Relaxed point defects in AlPO4 (P2/c)

Each is one defect in a periodic cell, named by the atoms that it adds and removes. Nearby atoms may have rearranged, and its site needn't be the most stable one. Unless it was free, the lattice is the bulk crystal's, which may come from another functional.

One interstitial B atom (Al12BO48P12, charge -1), loosely relaxed in r2SCAN:
73
Lattice="0 9.7446 0 0.0296 4.8723 -8.7395 -10.8801 0 0.0121" pbc="T T T"
O -8.674 7.063 -8.662
P -9.021 8.545 -8.666
Al -3.608 8.577 -8.656
P -8.972 13.402 -8.627
Al -3.65 13.468 -8.617
O -3.011 5.34 -8.526
O -8.531 11.949 -8.526
O -3.073 10.212 -8.396
O -5.991 6.561 -7.983
O -0.726 6.003 -7.753
O -0.732 10.869 -7.757
O -5.848 11.015 -7.788
O -9.528 4.106 -7.279
O -9.57 8.943 -7.305
O -4.448 12.986 -7.15
O -4.301 8.162 -7.132
P -5.487 7.274 -6.724
P -5.409 11.903 -6.622
Al -10.781 5.07 -6.53
Al -10.807 9.902 -6.532
O -6.614 8.186 -6.172
O -6.647 12.492 -6.004
O -1.099 4.058 -5.774
O -1.129 8.858 -5.825
O -4.64 11.048 -5.621
O -6.251 5.166 -5.501
B -5.169 5.893 -5.434
O -10.006 6.094 -5.375
O -10.005 10.861 -5.336
Al -7.116 3.842 -4.632
Al -7.166 8.53 -4.56
O -2.059 11.835 -4.618
O -2.138 6.967 -4.547
P -1.734 8.43 -4.488
O -7.731 10.154 -4.537
P -1.622 3.54 -4.437
Al -3.519 10.908 -4.314
O -8.493 2.725 -4.181
O -2.979 9.265 -4.18
P -8.939 11.041 -4.246
Al -3.542 5.939 -4.121
P -9.182 6.225 -4.088
O -8.561 7.616 -4.079
O -8.159 5.142 -3.952
O -2.806 4.352 -3.932
O -5.859 3.53 -3.415
O -0.518 3.63 -3.387
O -5.842 8.254 -3.445
O -0.697 8.647 -3.394
O -10.116 6.141 -2.882
O -9.566 10.618 -2.906
O -4.263 1.681 -2.836
O -4.155 6.588 -2.583
P -5.368 2.612 -2.327
Al -0.081 4.81 -2.182
P -5.331 7.489 -2.225
Al -10.809 9.637 -2.191
O -6.533 1.744 -1.844
O -6.489 6.654 -1.683
O -1.188 0.845 -1.449
O -1.403 5.627 -1.411
O -4.783 3.469 -1.201
O -4.845 8.488 -1.173
O -10.107 3.913 -0.984
O -10.088 8.662 -0.945
Al -7.27 1.288 -0.344
O -7.79 4.466 -0.27
O -7.784 9.372 -0.282
O -2.199 2.75 -0.229
Al -7.176 6.087 -0.194
O -2.259 7.609 -0.162
P -1.789 1.288 -0.121
P -1.87 6.14 -0.059

One interstitial B atom (Al12BO48P12, charge -3), loosely relaxed in r2SCAN:
73
Lattice="0 9.7446 0 0.0296 4.8723 -8.7395 -10.8801 0 0.0121" pbc="T T T"
Al -7.288 11.165 -8.564
P -9.303 13.453 -8.622
P -8.927 8.617 -8.535
O -7.677 9.493 -8.47
O -2.875 9.884 -8.39
Al -3.651 13.509 -8.442
O -8.466 7.194 -8.315
Al -3.286 8.134 -8.269
O -3.115 5.317 -8.214
O -8.74 12.068 -8.224
B -2.087 6.358 -8.124
O -0.806 11.04 -7.686
O -10.082 4.314 -7.479
O -6.035 6.048 -7.49
O -9.862 8.941 -7.375
O -6.082 11.311 -7.349
O -4.469 7.975 -6.909
O -4.297 12.953 -6.913
Al -0.469 5.468 -6.809
Al -0.049 10.007 -6.54
P -5.479 6.975 -6.409
P -5.354 12.087 -6.266
O -1.49 4.238 -5.972
O -6.649 7.762 -5.835
O -1.207 9.009 -5.71
O -6.367 3.254 -5.577
O -10.249 6.061 -5.462
O -9.98 11.014 -5.47
O -4.898 6.085 -5.307
O -4.729 11.11 -5.294
O -7.734 10.097 -4.832
O -2.201 11.971 -4.717
P -1.794 3.697 -4.599
O -2.303 7.017 -4.617
O -8.065 5.211 -4.477
Al -7.339 8.444 -4.422
P -1.822 8.451 -4.424
P -9.317 6.112 -4.261
P -8.955 10.895 -4.345
Al -7.246 3.719 -4.163
Al -3.655 6.05 -4.097
O -8.778 7.543 -4.126
O -3.078 9.271 -4.102
O -2.997 4.447 -3.958
Al -3.454 10.966 -4.044
O -8.501 2.537 -3.926
O -0.574 3.82 -3.717
O -0.784 8.461 -3.335
O -9.543 10.145 -3.191
O -6.191 8.37 -3.106
O -9.977 5.745 -2.963
O -6.068 3.666 -2.855
O -4.37 1.793 -2.705
O -4.432 6.653 -2.639
Al -0.038 9.647 -2.206
O -1.651 10.63 -2.244
Al -0.15 4.517 -2.119
P -5.52 7.535 -2.016
P -5.37 2.634 -1.938
O -6.474 1.691 -1.447
O -1.197 5.77 -1.387
O -6.587 6.645 -1.374
O -1.216 3.261 -1.32
O -9.611 3.984 -1.131
O -10.183 8.398 -1.126
O -10.588 1.253 -0.989
P -1.189 1.755 -0.984
O -4.935 8.464 -0.966
O -4.644 3.331 -0.818
O -2.536 7.429 -0.211
O -8.057 9.404 -0.201
P -1.882 6.069 -0.067
Al -7.278 1.183 0

One interstitial B atom (Al12BO48P12, charge -2, atomic moments summing to 0.4 μB), loosely relaxed in r2SCAN:
73
Lattice="0 9.7446 0 0.0296 4.8723 -8.7395 -10.8801 0 0.0121" pbc="T T T"
O -8.692 7.073 -8.709
P -9.035 8.552 -8.704
Al -3.634 8.545 -8.625
P -8.962 13.4 -8.63
O -2.97 5.318 -8.512
O -8.494 11.956 -8.537
Al -3.648 13.464 -8.535
O -3.069 10.184 -8.414
O -5.99 6.678 -8.025
O -0.738 10.844 -7.752
O -5.824 10.957 -7.808
O -0.694 6.03 -7.741
O -9.569 8.943 -7.333
O -9.568 13.809 -7.292
O -4.256 8.144 -7.074
O -4.429 12.902 -7.096
P -5.483 7.271 -6.681
P -5.408 11.82 -6.61
Al -10.779 5.063 -6.517
Al -10.808 9.877 -6.538
O -6.605 8.296 -6.244
O -6.657 12.372 -5.993
O -1.15 4.107 -5.777
O -1.126 8.841 -5.825
O -6.381 5.098 -5.642
O -4.648 10.95 -5.609
B -5.27 5.906 -5.468
O -9.924 6.011 -5.358
O -10.021 10.834 -5.34
Al -7.103 3.832 -4.676
O -2.175 6.974 -4.555
Al -7.085 8.506 -4.586
O -2.114 11.898 -4.618
P -1.736 8.418 -4.484
O -7.757 10.107 -4.537
P -1.677 3.605 -4.43
Al -3.528 10.91 -4.299
P -8.938 11.018 -4.262
O -8.495 2.704 -4.228
Al -3.669 5.978 -4.207
O -2.944 9.291 -4.151
P -9.115 6.18 -4.059
O -8.464 7.551 -4.1
O -2.836 4.421 -3.898
O -8.14 5.072 -3.821
O -5.839 3.499 -3.452
O -0.544 3.675 -3.404
O -0.68 8.628 -3.399
O -5.859 8.438 -3.326
O -10.095 6.171 -2.88
O -9.575 10.627 -2.913
O -4.254 1.673 -2.808
O -4.128 6.699 -2.609
P -5.367 2.615 -2.33
Al -0.089 4.847 -2.201
P -5.313 7.561 -2.203
Al -10.799 9.628 -2.199
O -6.542 1.756 -1.852
O -6.456 6.675 -1.693
O -1.156 0.846 -1.433
O -1.392 5.672 -1.414
O -4.784 3.49 -1.213
O -4.842 8.496 -1.082
O -10.145 3.92 -1
O -10.062 8.646 -0.968
Al -7.257 1.312 -0.329
O -7.819 4.483 -0.332
O -7.789 9.399 -0.252
O -2.208 2.737 -0.231
Al -7.149 6.08 -0.221
P -1.769 1.285 -0.106
P -1.876 6.132 -0.052
O -2.262 7.602 -0.109

One interstitial B atom (Al12BO48P12, atomic moments summing to 0.6 μB), loosely relaxed in r2SCAN:
73
Lattice="0 9.7446 0 0.0296 4.8723 -8.7395 -10.8801 0 0.0121" pbc="T T T"
Al -3.619 8.581 -8.67
O -8.688 7.023 -8.567
P -9.046 8.502 -8.635
O -3.026 10.207 -8.572
P -9.018 13.352 -8.608
Al -3.632 13.43 -8.637
O -3.048 5.32 -8.505
O -8.612 11.885 -8.54
O -0.709 10.876 -7.855
O -0.755 5.999 -7.763
O -6.061 6.479 -7.777
O -5.924 10.962 -7.768
O -9.537 8.981 -7.275
O -9.637 13.774 -7.281
O -4.385 12.857 -7.181
O -4.337 8.188 -7.128
P -5.514 7.349 -6.661
Al -10.789 9.979 -6.573
P -5.435 11.876 -6.644
Al -10.846 5.047 -6.542
O -6.605 8.227 -6.062
O -6.648 12.604 -6.099
O -1.132 8.955 -5.864
O -1.189 4.063 -5.791
O -4.773 11.023 -5.566
B -4.965 6.013 -5.415
O -10.133 6.103 -5.367
O -10.036 10.957 -5.352
O -5.545 4.943 -5.179
Al -7.049 3.812 -4.653
O -7.894 5.363 -4.603
O -2.17 11.858 -4.633
P -1.687 3.541 -4.452
O -2.003 7.029 -4.538
P -1.676 8.524 -4.511
Al -7.254 8.631 -4.487
O -7.781 10.268 -4.492
P -9.096 6.209 -4.252
Al -3.592 10.894 -4.301
O -8.547 2.865 -4.213
O -2.976 9.268 -4.192
P -8.997 11.17 -4.243
O -8.653 7.665 -4.124
Al -3.317 6.055 -3.974
O -2.854 4.395 -3.936
O -0.58 3.603 -3.409
O -5.927 8.292 -3.397
O -0.635 8.748 -3.434
O -6.045 3.402 -3.278
O -9.71 5.792 -2.921
O -9.625 10.782 -2.896
O -4.302 1.658 -2.804
O -4.217 6.622 -2.615
P -5.432 2.516 -2.235
Al -10.866 4.723 -2.203
P -5.401 7.506 -2.202
Al -10.801 9.717 -2.18
O -6.507 1.576 -1.696
O -6.524 6.62 -1.681
O -1.245 0.832 -1.45
O -1.28 5.701 -1.548
O -4.858 3.407 -1.132
O -4.891 8.468 -1.138
O -10.052 8.688 -0.995
O -10.179 3.806 -0.921
O -7.827 4.409 -0.32
O -2.235 7.616 -0.28
Al -7.299 1.214 -0.213
O -2.24 2.732 -0.221
Al -7.239 6.042 -0.202
P -1.814 6.155 -0.185
O -7.784 9.3 -0.15
P -1.83 1.272 -0.117

One interstitial B atom (Al12BO48P12, charge +2, atomic moments summing to 0.6 μB), loosely relaxed in r2SCAN:
73
Lattice="0 9.7446 0 0.0296 4.8723 -8.7395 -10.8801 0 0.0121" pbc="T T T"
P -1.783 6.189 -8.727
O -8.514 11.807 -8.656
P -8.98 8.525 -8.607
Al -3.622 8.633 -8.581
Al -3.627 13.43 -8.564
O -2.992 10.245 -8.53
O -8.701 7.028 -8.426
O -2.932 5.31 -8.33
O -0.714 10.982 -7.772
O -5.911 11.102 -7.674
O -6.012 6.251 -7.633
O -0.696 6.026 -7.427
O -9.583 13.6 -7.385
O -9.595 9.033 -7.294
O -4.315 8.04 -7.113
O -4.281 12.893 -7.051
Al 0.019 4.514 -6.555
B -10.85 6.903 -6.553
P -5.418 7.147 -6.551
P -5.418 12.002 -6.551
Al -10.856 10.003 -6.543
O -6.559 12.889 -6.051
O -6.524 8.039 -5.99
O -1.224 9.01 -5.809
O -1.256 3.851 -5.712
O -10.141 6.028 -5.676
O -4.823 6.254 -5.467
O -4.923 11.103 -5.429
O -10.127 10.984 -5.323
O -7.907 5.307 -4.771
O -2.132 7.018 -4.671
O -7.848 10.243 -4.571
Al -7.21 3.682 -4.537
P -1.851 8.515 -4.495
Al -7.216 8.632 -4.522
P -9.056 6.187 -4.374
O -2.32 11.801 -4.441
P -1.887 3.498 -4.349
Al -3.586 6.091 -4.254
O -8.704 7.638 -4.312
O -3.165 9.226 -4.196
Al -3.762 10.86 -4.179
P -9.077 11.086 -4.221
O -8.658 2.803 -4.115
O -3.062 4.431 -4.1
O -0.862 8.719 -3.359
O -6.01 3.558 -3.287
O -0.826 3.637 -3.272
O -9.849 5.71 -3.208
O -6.057 8.426 -3.248
O -9.673 10.639 -2.894
O -4.229 6.738 -2.78
O -4.432 1.673 -2.681
P -5.477 2.662 -2.166
Al -0.02 4.729 -2.196
P -5.387 7.538 -2.199
Al -10.849 9.6 -2.163
O -6.434 6.553 -1.683
O -6.636 1.866 -1.582
O -1.195 5.768 -1.464
O -1.022 0.839 -1.156
O -4.804 3.552 -1.12
O -4.853 8.435 -1.08
O -10.044 8.511 -1.085
O -10.006 3.851 -0.999
O -7.809 9.31 -0.259
O -7.696 4.359 -0.18
Al -7.103 5.994 -0.185
O -2.208 7.677 -0.242
Al -7.28 1.224 -0.107
P -1.791 6.215 -0.136
O -2.162 2.768 -0.047
P -8.981 8.374 -0.009

One interstitial F atom (Al12FO48P12, charge -1), relaxed in r2SCAN:
73
Lattice="0 9.7446 0 0.0296 4.8723 -8.7395 -10.8801 0 0.0121" pbc="T T T"
O -2.193 7.738 -8.734
P -9.061 13.171 -8.674
Al -3.555 13.502 -8.699
P -9.07 8.41 -8.56
Al -3.834 8.698 -8.615
O -2.974 10.237 -8.564
O -3 5.385 -8.544
O -8.678 6.94 -8.416
O -0.712 10.938 -7.779
O -0.732 5.992 -7.692
O -6.036 6.155 -7.566
O -6.453 11.684 -7.441
O -9.712 13.544 -7.328
O -9.682 8.873 -7.241
O -4.301 13.004 -7.226
O -4.351 7.978 -7.093
Al -10.842 4.899 -6.578
Al 0.012 9.937 -6.567
P -5.446 7.102 -6.526
P -5.354 12.154 -6.532
O -6.584 7.98 -5.998
O -4.65 10.948 -5.905
O -1.212 3.977 -5.786
O -1.219 8.99 -5.781
O -5.981 3.289 -5.463
O -10.013 5.866 -5.391
O -4.844 6.256 -5.41
O -10.084 10.924 -5.36
O -2.157 7.027 -4.578
O -7.831 10.155 -4.578
P -1.826 3.567 -4.455
O -7.724 5.345 -4.532
Al -7.276 8.512 -4.501
P -1.813 8.508 -4.468
O -2.305 11.87 -4.544
Al -3.726 10.859 -4.438
Al -7.127 3.738 -4.271
P -9.039 11.039 -4.261
O -8.557 2.736 -4.188
P -9.035 6.086 -4.249
Al -3.593 6.088 -4.224
O -3.115 9.259 -4.173
O -3.034 4.447 -4.129
O -8.706 7.57 -4.133
O -0.78 3.671 -3.354
O -6.008 8.345 -3.334
O -0.824 8.723 -3.336
O -4.855 11.312 -3.235
O -9.635 5.596 -2.943
O -9.657 10.645 -2.926
O -6.22 3.629 -2.794
O -4.306 6.593 -2.727
P -5.537 2.409 -2.171
Al -10.863 4.653 -2.151
P -5.417 7.509 -2.205
Al -0.018 9.702 -2.142
O -6.527 6.677 -1.604
O -6.614 1.534 -1.543
O -1.16 5.727 -1.476
O -1.176 1.028 -1.388
O -4.49 2.851 -1.193
O -4.794 8.467 -1.195
O -10.114 8.623 -1.029
O -10.135 3.657 -0.937
O -2.176 7.65 -0.298
O -7.864 4.347 -0.155
P -1.775 6.182 -0.156
Al -7.035 5.905 -0.102
O -7.853 9.19 -0.125
Al -7.307 1.08 -0.026
P -1.807 1.415 -0.036
F -5.433 4.894 -0.011
O -8.69 6.845 0.003

One interstitial F atom (Al12FO48P12, charge +1), loosely relaxed in r2SCAN:
73
Lattice="0 9.7446 0 0.0296 4.8723 -8.7395 -10.8801 0 0.0121" pbc="T T T"
O -2.963 5.458 -8.668
P -8.957 8.464 -8.61
Al -3.539 8.52 -8.585
P -1.998 11.032 -8.616
P -9.021 13.378 -8.606
Al -3.671 13.582 -8.604
O -8.611 11.925 -8.457
O -8.385 7.086 -8.333
O -3.167 10.186 -8.131
O -0.735 10.831 -7.831
O -5.985 11.157 -7.787
O -0.742 6.08 -7.714
O -5.853 6.079 -7.626
O -9.611 4.125 -7.287
O -9.516 9.026 -7.308
O -4.086 7.773 -7.141
O -4.36 12.968 -7.132
P -5.271 6.999 -6.558
Al -10.788 9.929 -6.551
P -5.455 12.011 -6.645
Al -10.812 5.09 -6.495
O -6.326 8.003 -6.094
O -6.573 12.862 -6.058
O -1.135 8.887 -5.894
O -1.07 4.119 -5.647
O -4.908 11.063 -5.58
O -4.768 6.145 -5.408
O -10.004 6.071 -5.302
O -10.094 10.931 -5.325
O -2.355 11.908 -4.929
O -7.74 10.252 -4.771
O -7.669 5.324 -4.697
Al -7.05 8.663 -4.651
O -2.156 7.009 -4.634
P -1.749 8.471 -4.557
P -1.82 3.511 -4.477
Al -7.16 3.659 -4.524
P -8.833 6.226 -4.376
Al -3.664 10.895 -4.381
O -3.003 9.297 -4.258
P -8.974 11.031 -4.293
Al -3.544 6.059 -4.167
O -8.441 7.668 -4.246
O -8.588 2.747 -4.115
O -2.969 4.421 -4.033
O -0.719 8.66 -3.453
O -5.894 8.504 -3.365
O -0.91 3.257 -3.268
O -5.947 3.509 -3.284
F -9.303 5.795 -2.967
O -9.46 10.476 -2.958
O -4.259 1.712 -2.84
O -4.286 6.678 -2.715
P -5.333 2.605 -2.223
P -5.404 7.603 -2.236
Al -10.749 9.56 -2.242
O -0.548 5.708 -1.957
Al -0.663 3.935 -1.702
O -6.565 6.751 -1.723
O -6.414 1.731 -1.599
O -1.023 0.883 -1.464
O -1.886 5.432 -1.315
O -4.684 3.492 -1.153
O -4.856 8.51 -1.135
O -10.102 8.603 -0.964
O -10.117 3.425 -0.885
O -1.988 2.874 -0.427
O -7.882 4.497 -0.421
P -1.679 1.321 -0.18
Al -7.266 6.123 -0.249
O -7.817 9.329 -0.246
Al -7.125 1.167 -0.114
O -2.325 7.613 -0.093

One interstitial F atom (Al12FO48P12, charge +3), loosely relaxed in r2SCAN:
73
Lattice="0 9.7446 0 0.0296 4.8723 -8.7395 -10.8801 0 0.0121" pbc="T T T"
P -8.895 8.443 -8.588
Al -3.574 8.575 -8.584
P -1.961 11.127 -8.566
P -9.051 13.426 -8.6
Al -3.715 13.592 -8.636
O -8.655 11.963 -8.509
O -8.271 7.104 -8.237
O -3.129 10.238 -8.192
O -0.729 10.946 -7.758
O -6.028 11.214 -7.806
O -5.774 6.05 -7.654
O -0.751 6.08 -7.673
O -9.591 9.005 -7.369
O -9.571 4.168 -7.255
O -4.077 7.8 -7.141
O -4.343 12.96 -7.148
P -5.479 12.047 -6.657
P -5.249 6.989 -6.564
Al -10.81 5.073 -6.451
Al -10.79 9.941 -6.533
O -6.337 7.961 -6.113
O -6.565 12.949 -6.085
O -1.165 4.074 -5.788
O -1.12 8.913 -5.836
O -4.975 11.076 -5.595
O -4.734 6.14 -5.417
O -10.053 10.952 -5.352
O -10.089 6.016 -5.185
O -2.43 11.885 -4.971
O -7.717 10.259 -4.754
Al -7.074 8.643 -4.679
P -1.849 3.485 -4.575
O -7.7 5.382 -4.648
O -2.133 7.018 -4.58
Al -7.156 3.727 -4.534
P -1.784 8.497 -4.525
Al -3.742 10.879 -4.395
P -8.884 6.255 -4.318
O -8.519 7.714 -4.285
O -3.075 9.283 -4.288
P -8.942 11.06 -4.314
Al -3.532 6.051 -4.161
O -8.564 2.776 -4.143
O -2.926 4.415 -4.02
O -0.831 3.205 -3.456
O -5.893 8.473 -3.41
O -0.828 8.745 -3.359
O -5.937 3.539 -3.304
O -9.479 10.555 -2.969
F -9.323 5.895 -2.877
O -4.257 1.738 -2.839
O -4.271 6.678 -2.7
P -5.416 7.598 -2.26
P -5.334 2.641 -2.234
Al -10.734 9.618 -2.242
Al -0.602 3.118 -1.763
O -6.578 6.739 -1.762
O -6.42 1.771 -1.613
O -0.876 1.196 -1.464
O -0.499 5.036 -1.519
O -1.743 5.482 -1.326
O -4.683 3.53 -1.167
O -4.903 8.526 -1.156
O -9.965 3.222 -0.931
O -10.198 8.69 -0.9
O -2.007 2.898 -0.378
O -7.884 4.52 -0.411
Al -7.296 6.163 -0.28
O -7.857 9.361 -0.301
O -2.336 7.663 -0.164
Al -7.064 1.148 -0.123
P -1.682 1.355 -0.115
O -2.946 0.553 -0.039

One interstitial F atom (Al12FO48P12, atomic moments summing to 0.9 μB), loosely relaxed in r2SCAN:
73
Lattice="0 9.7446 0 0.0296 4.8723 -8.7395 -10.8801 0 0.0121" pbc="T T T"
P -9.094 13.245 -8.653
Al -7.311 5.962 -8.553
Al -3.535 8.547 -8.609
Al -3.618 13.487 -8.577
O -2.991 5.364 -8.493
O -3.062 10.214 -8.524
O -8.681 11.782 -8.541
O -0.682 6.017 -7.766
O -0.731 10.833 -7.844
O -5.763 6.294 -7.663
O -6.054 11.165 -7.578
O -9.589 8.861 -7.357
O -9.752 13.633 -7.337
O -4.131 8.03 -7.052
O -4.34 12.937 -7.096
F -7.898 5.866 -6.883
Al -10.856 4.969 -6.556
Al -10.839 9.85 -6.627
P -5.284 7.193 -6.511
P -5.431 12.049 -6.505
O -6.394 8.119 -6.038
O -1.209 8.886 -5.899
O -6.495 12.953 -5.893
O -1.29 4.061 -5.846
O -4.814 6.289 -5.388
O -10.091 10.811 -5.399
O -4.827 11.136 -5.446
O -10.034 5.877 -5.33
O -2.179 6.994 -4.632
P -1.788 8.465 -4.555
O -7.782 10.212 -4.626
O -2.228 11.895 -4.55
P -1.828 3.617 -4.492
Al -7.183 8.579 -4.547
Al -7.256 3.646 -4.394
O -7.782 5.295 -4.293
O -8.61 7.621 -4.273
P -9.063 10.988 -4.292
O -8.713 2.719 -4.184
Al -3.588 6.081 -4.174
P -9.036 6.164 -4.219
O -3.043 9.279 -4.22
Al -3.634 10.916 -4.203
O -3.077 4.424 -4.112
O -0.749 8.627 -3.461
O -0.747 3.802 -3.437
O -6.009 8.387 -3.275
O -6.14 3.31 -3.106
O -9.634 10.524 -2.962
O -9.741 5.913 -2.892
O -4.371 1.595 -2.68
O -4.284 6.653 -2.695
Al -0.062 4.852 -2.245
P -5.414 7.533 -2.162
Al -10.862 9.557 -2.21
P -5.463 2.458 -2.041
O -6.496 6.625 -1.592
O -1.351 5.762 -1.523
O -1.2 10.54 -1.454
O -6.493 1.559 -1.369
O -4.845 8.453 -1.09
O -4.819 3.41 -1.037
O -10.146 3.914 -1.033
O -10.137 8.514 -1.042
O -2.141 2.75 -0.265
O -7.784 4.417 -0.272
O -2.244 7.637 -0.183
O -7.876 9.199 -0.228
P -1.758 1.281 -0.123
O -8.744 2.16 -0.097
Al -7.228 6.064 -0.126
P -1.853 6.171 -0.143
P -9.074 3.64 -0.001

One interstitial F atom (Al12FO48P12, charge +2, atomic moments summing to 0.9 μB), loosely relaxed in r2SCAN:
73
Lattice="0 9.7446 0 0.0296 4.8723 -8.7395 -10.8801 0 0.0121" pbc="T T T"
P -8.891 8.413 -8.603
Al -3.574 8.585 -8.58
P -1.983 11.138 -8.552
P -9.041 13.425 -8.609
Al -3.734 13.6 -8.631
O -8.662 11.96 -8.52
O -8.252 7.101 -8.197
O -3.147 10.248 -8.172
O -6.03 11.212 -7.802
O -5.756 6.037 -7.657
O -0.756 6.078 -7.684
O -0.751 10.957 -7.741
O -9.611 8.994 -7.397
O -9.57 4.166 -7.263
O -4.061 7.786 -7.146
O -4.354 12.966 -7.146
P -5.49 12.051 -6.655
P -5.238 6.981 -6.569
Al -10.808 5.071 -6.467
Al -10.789 9.932 -6.547
O -6.319 7.958 -6.117
O -6.579 12.945 -6.079
O -1.158 4.085 -5.78
O -1.121 8.912 -5.835
O -4.977 11.085 -5.59
O -4.726 6.137 -5.417
O -10.049 10.942 -5.368
O -10.081 6.024 -5.212
O -2.422 11.894 -4.973
O -7.716 10.247 -4.767
Al -7.06 8.637 -4.686
P -1.841 3.488 -4.566
O -7.708 5.365 -4.63
O -2.137 7.024 -4.576
Al -7.157 3.708 -4.526
P -1.793 8.503 -4.525
Al -3.734 10.897 -4.399
P -8.886 6.254 -4.329
O -8.509 7.708 -4.296
O -3.08 9.294 -4.298
P -8.942 11.048 -4.325
Al -3.534 6.054 -4.152
O -8.565 2.761 -4.14
O -2.919 4.423 -4.018
O -0.822 3.223 -3.446
O -5.899 8.461 -3.408
O -0.837 8.749 -3.355
O -5.934 3.537 -3.3
O -9.475 10.527 -2.986
F -9.361 5.906 -2.896
O -4.252 1.739 -2.837
O -4.276 6.67 -2.695
P -5.424 7.586 -2.257
P -5.332 2.638 -2.231
Al -10.736 9.623 -2.245
Al -0.566 3.139 -1.763
O -6.585 6.733 -1.753
O -6.413 1.772 -1.599
O -0.883 1.199 -1.475
O -0.509 5.059 -1.462
O -1.758 5.519 -1.317
O -4.674 3.532 -1.167
O -4.909 8.521 -1.157
O -9.931 3.199 -0.968
O -10.193 8.699 -0.905
O -2.003 2.907 -0.379
O -7.876 4.51 -0.399
Al -7.3 6.152 -0.27
O -7.845 9.361 -0.299
O -2.948 0.557 -0.052
Al -7.069 1.158 -0.108
P -1.685 1.363 -0.128
O -2.348 7.677 -0.148

One interstitial Ni atom (Al12NiO48P12, charge +2, atomic moments summing to 2 μB), loosely relaxed in r2SCAN:
73
Lattice="0 9.7446 0 0.0296 4.8723 -8.7395 -10.8801 0 0.0121" pbc="T T T"
P -8.97 13.507 -8.677
P -9.047 8.522 -8.564
Al -3.671 8.628 -8.568
Al -3.6 13.378 -8.599
O -3.087 5.294 -8.451
O -8.484 7.061 -8.399
O -8.566 12.073 -8.428
O -3.008 10.211 -8.336
O -0.773 6.009 -7.787
O -0.659 10.901 -7.771
O -5.996 11.078 -7.654
O -6.246 6.04 -7.554
O -9.301 4.487 -7.304
O -4.66 8.024 -7.229
O -9.621 8.905 -7.215
O -4.325 12.871 -7.101
Al -10.846 5.111 -6.571
Ni -8.145 6.123 -6.603
P -5.437 11.983 -6.561
P -5.546 7.024 -6.548
Al 0.012 9.935 -6.504
O -6.572 12.884 -6.045
O -6.824 7.704 -5.929
O -1.211 8.926 -5.803
O -0.956 4.013 -5.739
O -9.947 6.23 -5.479
O -4.836 6.215 -5.502
O -4.91 11.092 -5.443
O -10.105 10.906 -5.273
O -2.212 11.836 -4.833
O -7.896 5.276 -4.7
O -2.211 7.005 -4.629
P -1.758 3.508 -4.536
Al -7.215 3.623 -4.512
P -1.809 8.467 -4.479
O -7.86 10.117 -4.522
Al -7.267 8.51 -4.376
O -2.979 4.394 -4.292
Al -3.594 6.013 -4.257
Al -3.608 10.931 -4.294
P -9.111 6.123 -4.157
P -9.073 10.99 -4.162
O -3.056 9.289 -4.137
O -8.591 2.687 -4.024
O -8.612 7.507 -3.83
O -5.914 3.66 -3.375
O -0.767 8.586 -3.368
O -0.861 3.499 -3.305
O -5.919 8.343 -3.325
O -9.823 5.487 -3.017
O -4.186 1.899 -2.808
O -4.319 6.508 -2.756
O -9.67 10.548 -2.83
P -5.291 2.798 -2.284
P -5.392 7.439 -2.205
Al -0.125 4.524 -2.131
Al -0.091 9.608 -2.141
O -6.399 1.889 -1.729
O -6.557 6.61 -1.657
O -1.353 0.847 -1.454
O -1.296 5.572 -1.4
O -4.775 3.71 -1.191
O -4.821 8.334 -1.116
O -10.124 3.622 -0.916
O -10.233 8.71 -0.807
O -7.821 9.394 -0.55
Al -7.166 1.238 -0.381
O -7.9 4.525 -0.223
O -2.201 7.58 -0.241
P -1.905 1.274 -0.101
O -2.334 2.729 -0.145
Al -7.251 6.143 -0.134
P -1.803 6.123 -0.066

One interstitial Ni atom (Al12NiO48P12, charge +4, atomic moments summing to 3.7 μB), loosely relaxed in r2SCAN:
73
Lattice="0 9.7446 0 0.0296 4.8723 -8.7395 -10.8801 0 0.0121" pbc="T T T"
P -8.936 13.522 -8.693
P -9.041 8.502 -8.576
Al -3.675 8.643 -8.557
Al -3.598 13.384 -8.61
O -3.108 5.305 -8.47
O -8.455 7.053 -8.388
O -8.525 12.092 -8.433
O -2.994 10.22 -8.302
O -0.643 10.924 -7.752
O -0.804 5.981 -7.746
O -5.971 11.053 -7.674
O -6.227 5.996 -7.571
O -9.25 4.516 -7.314
O -4.703 8.035 -7.256
O -9.628 8.895 -7.235
O -4.324 12.853 -7.111
Al -10.811 5.1 -6.559
Ni -8.13 6.103 -6.616
P -5.551 7.002 -6.575
P -5.43 11.948 -6.568
Al -10.844 9.926 -6.492
O -6.559 12.854 -6.052
O -6.848 7.647 -5.94
O -1.183 8.929 -5.75
O -0.865 3.965 -5.705
O -4.805 6.216 -5.537
O -9.934 6.255 -5.495
O -4.892 11.068 -5.452
O -10.092 10.904 -5.269
O -2.191 11.802 -4.855
O -7.895 5.265 -4.732
O -2.184 6.996 -4.593
P -1.733 3.471 -4.548
Al -7.195 3.632 -4.515
O -7.845 10.089 -4.528
O -2.959 4.37 -4.364
Al -7.269 8.472 -4.388
P -1.805 8.466 -4.437
Al -3.59 5.982 -4.295
Al -3.595 10.917 -4.29
P -9.108 6.113 -4.17
P -9.044 10.971 -4.169
O -3.054 9.273 -4.098
O -8.559 2.665 -4.026
O -8.601 7.482 -3.796
O -5.877 3.696 -3.4
O -5.893 8.309 -3.358
O -0.914 3.472 -3.264
O -0.757 8.582 -3.331
O -9.831 5.446 -3.055
O -4.171 1.92 -2.821
O -4.288 6.484 -2.769
O -9.671 10.538 -2.847
P -5.266 2.838 -2.3
P -5.371 7.421 -2.233
Al -0.108 4.5 -2.131
Al -0.079 9.618 -2.103
O -6.375 1.946 -1.726
O -6.52 6.579 -1.67
O -1.342 0.867 -1.427
O -1.259 5.564 -1.362
O -4.72 3.757 -1.227
O -4.8 8.314 -1.142
O -10.12 3.573 -0.926
O -10.228 8.711 -0.781
O -7.809 9.403 -0.605
Al -7.138 1.24 -0.399
O -7.913 4.522 -0.246
O -2.187 7.583 -0.235
P -1.911 1.286 -0.076
O -2.326 2.742 -0.103
Al -7.246 6.122 -0.144
P -1.794 6.121 -0.044
